Relaxed structures: P6/mmm SrPd5(0001) on R-3c LaAlO3(0001)

2 cells of SrPd5(0001) on 2 of LaAlO3(0001), with [11-20] along [2-1-10]; the film is strained by −0.7% and −0.7% in the plane and +0.8% along its normal. The learned potential PET-MAD placed the film on the substrate, for up to three pairs of terminations. DFT then relaxed up to 6 Å on each side of the interface, with the rest of the substrate held and the rest of the film rigid, and the same atoms of each slab alone.

The interface (18 Al, 18 La, 54 O, 30 Pd and 6 Sr atoms), relaxed in r2SCAN+rVV10:
126
Lattice="-2.6748 4.6329 0 -8.0244 -4.6329 0 0 0 46.08" pbc="T T F"
O -5.95 2.6 6.741
La -5.327 -2.929 7.002
O -6.594 -0.942 7.165
O -9.304 -0.268 7.304
Al -8.057 -1.295 8.182
Al -5.385 3.041 8.279
O -6.782 -2.535 9.14
O -2.523 -0.035 9.078
O -4.114 2.171 9.135
O -9.333 -2.216 9.165
O -4.148 -2.184 9.202
La -10.658 -0.005 9.159
La -5.385 -0.006 9.245
O -7.773 -0.012 9.414
Al -2.652 1.532 10.133
Al -5.378 -3.07 10.325
O -5.556 -1.486 11.328
O -3.944 0.643 11.317
O -2.798 3.088 11.318
La -8.071 -1.582 11.375
La -2.634 -1.514 11.416
O -9.307 0.681 11.402
O -1.303 0.866 11.357
O -6.605 1.007 11.43
Al -5.362 0.017 12.448
Al 0 0.002 12.439
O -7.874 -3.089 13.537
La -5.35 -3.089 13.537
O -9.437 -0.902 13.537
O -4.087 -0.902 13.537
O -6.762 -0.642 13.537
O -1.413 -0.642 13.537
O -5.199 1.544 13.537
La -2.675 1.544 13.537
Al -8.024 -1.544 14.626
Al -2.675 -1.544 14.626
O -6.612 -2.186 15.715
O -8.175 0 15.715
La -5.35 0 15.715
O -2.825 0 15.715
La 0 0 15.715
O -6.612 2.186 15.715
O -1.262 2.186 15.715
O -3.937 2.447 15.715
Al -5.35 -3.089 16.804
Al -2.675 1.544 16.804
O -6.762 -3.73 17.892
La -8.024 -1.544 17.892
O -5.199 -1.544 17.892
La -2.675 -1.544 17.892
O -6.762 0.642 17.892
O -1.413 0.642 17.892
O -4.087 0.902 17.892
O -2.524 3.089 17.892
Al -5.35 0 18.981
Al 0 0 18.981
O -8.175 -3.089 20.07
La -5.35 -3.089 20.07
O -6.612 -0.902 20.07
O -9.287 -0.642 20.07
O -3.937 -0.642 20.07
O -5.5 1.544 20.07
La -2.675 1.544 20.07
O -3.937 3.73 20.07
Al -8.031 -1.53 21.168
Al -5.336 3.082 21.185
La -7.993 -4.602 22.227
O -9.43 -2.188 22.23
O -7.925 0.038 22.225
La -5.372 -0.021 22.198
O -4.1 2.088 22.222
O -6.734 -2.358 22.278
O -4.093 -2.16 22.302
O -2.449 -0.022 22.27
Al -2.646 1.529 23.317
Al -5.374 -3.072 23.429
O -6.615 0.796 24.345
O -2.939 3.092 24.283
La -7.998 -1.483 24.445
O -3.842 0.527 24.441
O -9.381 0.673 24.365
O -1.2 1.057 24.488
La -5.369 3.022 24.482
O -5.463 -1.536 24.612
Al -5.352 0.079 25.358
Al -2.659 4.519 25.372
O -9.433 -1.069 26.315
O -1.421 -0.502 26.427
O -5.074 1.456 26.41
La -2.656 1.567 26.626
Pd -6.592 -0.847 28.328
Pd -9.25 -0.797 28.39
Pd -7.907 -3.115 28.465
Pd -3.982 -0.817 28.453
Pd -1.315 -0.735 28.5
Pd -5.348 1.5 28.455
Sr -7.979 1.545 30.542
Pd -7.983 -1.512 30.626
Pd -10.585 -0.127 30.641
Pd -5.327 0.002 30.64
Sr -2.575 1.457 30.731
Pd -5.226 2.991 30.653
Pd -7.94 -3.135 32.806
Pd -9.28 -0.822 32.845
Pd -6.617 -0.812 32.832
Pd -3.939 -0.827 32.817
Pd -5.27 1.491 32.844
Pd -3.929 3.808 32.839
Pd -7.941 -1.601 35.022
Pd -10.616 -0.057 35.022
Pd -5.267 -0.057 35.022
Sr -7.943 1.487 34.958
Sr -2.593 1.487 34.958
Pd -5.267 3.032 35.022
Pd -7.941 -3.145 37.211
Pd -9.279 -0.83 37.211
Pd -6.603 -0.83 37.211
Pd -3.929 -0.83 37.211
Pd -5.266 1.488 37.211
Pd -3.928 3.803 37.211
Sr -7.942 1.489 39.143
Sr -2.593 1.489 39.143
Pd -7.941 -1.597 39.434
Pd -10.615 -0.053 39.434
Pd -5.266 -0.053 39.434
Pd -5.266 3.036 39.434

The strained slab of P6/mmm SrPd5(0001) alone (30 Pd and 6 Sr atoms), relaxed in r2SCAN+rVV10:
36
Lattice="-2.6748 4.6329 0 -8.0244 -4.6329 0 0 0 24" pbc="T T F"
Pd -7.943 -3.106 6.54
Pd -9.28 -0.789 6.539
Pd -6.605 -0.79 6.546
Pd -3.93 -0.789 6.539
Pd -5.269 1.527 6.54
Pd -3.931 3.843 6.546
Sr -7.943 1.526 8.566
Sr -2.593 1.526 8.566
Pd -7.947 -1.565 8.732
Pd -10.614 -0.016 8.732
Pd -5.264 -0.016 8.732
Pd -5.272 3.068 8.732
Pd -7.944 -3.107 10.894
Pd -9.281 -0.791 10.894
Pd -6.606 -0.79 10.886
Pd -3.932 -0.791 10.894
Pd -5.269 1.526 10.894
Pd -3.932 3.843 10.886
Sr -7.945 1.524 13.018
Sr -2.595 1.524 13.018
Pd -7.943 -1.564 13.083
Pd -10.618 -0.019 13.083
Pd -5.269 -0.019 13.083
Pd -5.269 3.069 13.083
Pd -7.943 -3.107 15.271
Pd -9.281 -0.792 15.271
Pd -6.605 -0.792 15.272
Pd -3.932 -0.792 15.271
Pd -5.268 1.525 15.271
Pd -3.93 3.841 15.272
Sr -7.944 1.527 17.203
Sr -2.595 1.527 17.203
Pd -7.943 -1.559 17.494
Pd -10.617 -0.015 17.494
Pd -5.268 -0.015 17.494
Pd -5.268 3.074 17.494

The interface (18 Al, 18 La, 54 O, 30 Pd and 6 Sr atoms), relaxed in r2SCAN+rVV10:
126
Lattice="-2.6748 4.6329 0 -8.0244 -4.6329 0 0 0 46.08" pbc="T T F"
O -5.95 2.6 6.664
La -5.327 -2.929 6.925
O -6.594 -0.942 7.088
O -9.304 -0.268 7.227
Al -8.057 -1.295 8.105
Al -5.385 3.041 8.202
O -2.523 -0.035 9
O -6.782 -2.535 9.063
O -9.333 -2.216 9.088
O -4.148 -2.184 9.125
La -10.658 -0.005 9.082
O -4.114 2.171 9.057
La -5.385 -0.006 9.168
O -7.773 -0.012 9.336
Al -2.652 1.532 10.055
Al -5.378 -3.07 10.248
O -3.944 0.643 11.24
O -2.798 3.088 11.241
La -8.071 -1.582 11.297
O -5.556 -1.486 11.25
La -2.634 -1.514 11.339
O -9.307 0.681 11.325
O -1.303 0.866 11.28
O -6.605 1.007 11.353
Al -5.362 0.017 12.371
Al 0 0.002 12.362
O -7.874 -3.089 13.46
La -5.35 -3.089 13.46
O -9.437 -0.902 13.46
O -4.087 -0.902 13.46
O -6.762 -0.642 13.46
O -1.413 -0.642 13.46
O -5.199 1.544 13.46
La -2.675 1.544 13.46
Al -8.024 -1.544 14.549
Al -2.675 -1.544 14.549
O -6.612 -2.186 15.637
O -8.175 0 15.637
La -5.35 0 15.637
O -2.825 0 15.637
La 0 0 15.637
O -6.612 2.186 15.637
O -1.262 2.186 15.637
O -3.937 2.447 15.637
Al -5.35 -3.089 16.726
Al -2.675 1.544 16.726
O -6.762 -3.73 17.815
La -8.024 -1.544 17.815
O -5.199 -1.544 17.815
La -2.675 -1.544 17.815
O -6.762 0.642 17.815
O -1.413 0.642 17.815
O -4.087 0.902 17.815
O -2.524 3.089 17.815
Al -5.35 0 18.904
Al 0 0 18.904
O -8.175 -3.089 19.993
La -5.35 -3.089 19.993
O -6.612 -0.902 19.993
O -9.287 -0.642 19.993
O -3.937 -0.642 19.993
O -5.5 1.544 19.993
La -2.675 1.544 19.993
O -3.937 3.73 19.993
Al -8.021 -1.552 21.097
Al -5.337 3.067 21.09
La -5.39 -0.032 22.125
O -4.087 2.081 22.108
O -1.378 2.38 22.147
La -7.974 -4.594 22.156
O -6.711 -2.403 22.156
O -4.082 -2.209 22.207
O -2.481 -0.064 22.245
O -7.904 -0.013 22.221
Al -2.659 1.54 23.229
Al -5.387 -3.079 23.38
O -2.887 3.132 24.115
O -9.428 0.703 24.308
La -5.344 3.076 24.302
La -8.061 -1.507 24.422
O -5.492 -1.506 24.424
O -3.925 0.674 24.373
O -6.624 0.887 24.419
O -1.262 1.009 24.474
Al -5.346 0.025 25.271
Al -2.703 4.464 25.337
O -9.456 -1.049 26.281
O -1.529 -0.848 26.268
La -2.68 1.519 26.543
O -4.876 0.367 26.877
Pd -6.521 -2.068 28.348
Pd -0.887 1.091 28.432
Pd -6.491 1.248 28.362
Pd -4.146 3.062 28.417
Sr -9.051 -0.432 28.645
Sr -4.048 -0.367 29.084
Pd -2.524 2.018 30.51
Pd -5.199 -2.705 30.641
Pd -7.853 -2.657 30.688
Pd -6.551 -0.361 30.65
Pd -5.194 1.989 30.696
Pd -1.187 -0.314 30.764
Pd -6.513 -1.858 32.858
Sr -9.221 -0.308 32.923
Pd -6.542 1.184 32.857
Pd -1.205 1.288 32.853
Pd -3.811 2.701 32.855
Sr -3.826 -0.357 33.005
Pd -5.183 -2.65 35.054
Pd -7.856 -2.65 35.058
Pd -6.52 -0.332 35.056
Pd -1.17 -0.332 35.056
Pd -5.181 1.983 35.058
Pd -2.508 1.983 35.054
Pd -6.515 -1.873 37.233
Pd -6.516 1.216 37.233
Pd -1.167 1.216 37.233
Pd -3.84 2.76 37.233
Sr -9.191 -0.329 37.319
Sr -3.842 -0.329 37.319
Pd -7.855 -2.649 39.442
Pd -5.184 -2.647 39.441
Pd -6.522 -0.33 39.442
Pd -1.172 -0.33 39.442
Pd -5.18 1.983 39.442
Pd -2.509 1.986 39.441

The strained slab of P6/mmm SrPd5(0001) alone (30 Pd and 6 Sr atoms), relaxed in r2SCAN+rVV10:
36
Lattice="-2.6748 4.6329 0 -8.0244 -4.6329 0 0 0 24" pbc="T T F"
Pd -6.51 -1.858 6.493
Pd -6.513 1.23 6.493
Pd -1.163 1.23 6.493
Pd -3.835 2.775 6.493
Sr -9.186 -0.314 6.818
Sr -3.837 -0.314 6.818
Pd -7.849 -2.631 8.731
Pd -5.174 -2.631 8.732
Pd -6.512 -0.314 8.731
Pd -1.162 -0.314 8.731
Pd -5.174 2.002 8.731
Pd -2.499 2.002 8.732
Pd -6.513 -1.859 10.918
Pd -6.511 1.229 10.918
Pd -1.161 1.229 10.918
Pd -3.838 2.773 10.918
Sr -9.187 -0.315 10.991
Sr -3.837 -0.315 10.991
Pd -7.848 -2.633 13.11
Pd -5.175 -2.633 13.107
Pd -6.512 -0.315 13.109
Pd -1.162 -0.316 13.109
Pd -5.173 2 13.11
Pd -2.501 2 13.107
Pd -6.508 -1.856 15.285
Pd -6.509 1.233 15.285
Pd -1.159 1.233 15.285
Pd -3.833 2.777 15.285
Sr -9.184 -0.312 15.372
Sr -3.834 -0.312 15.372
Pd -7.847 -2.632 17.494
Pd -5.176 -2.63 17.494
Pd -6.514 -0.313 17.495
Pd -1.164 -0.313 17.495
Pd -5.173 2 17.494
Pd -2.502 2.003 17.494
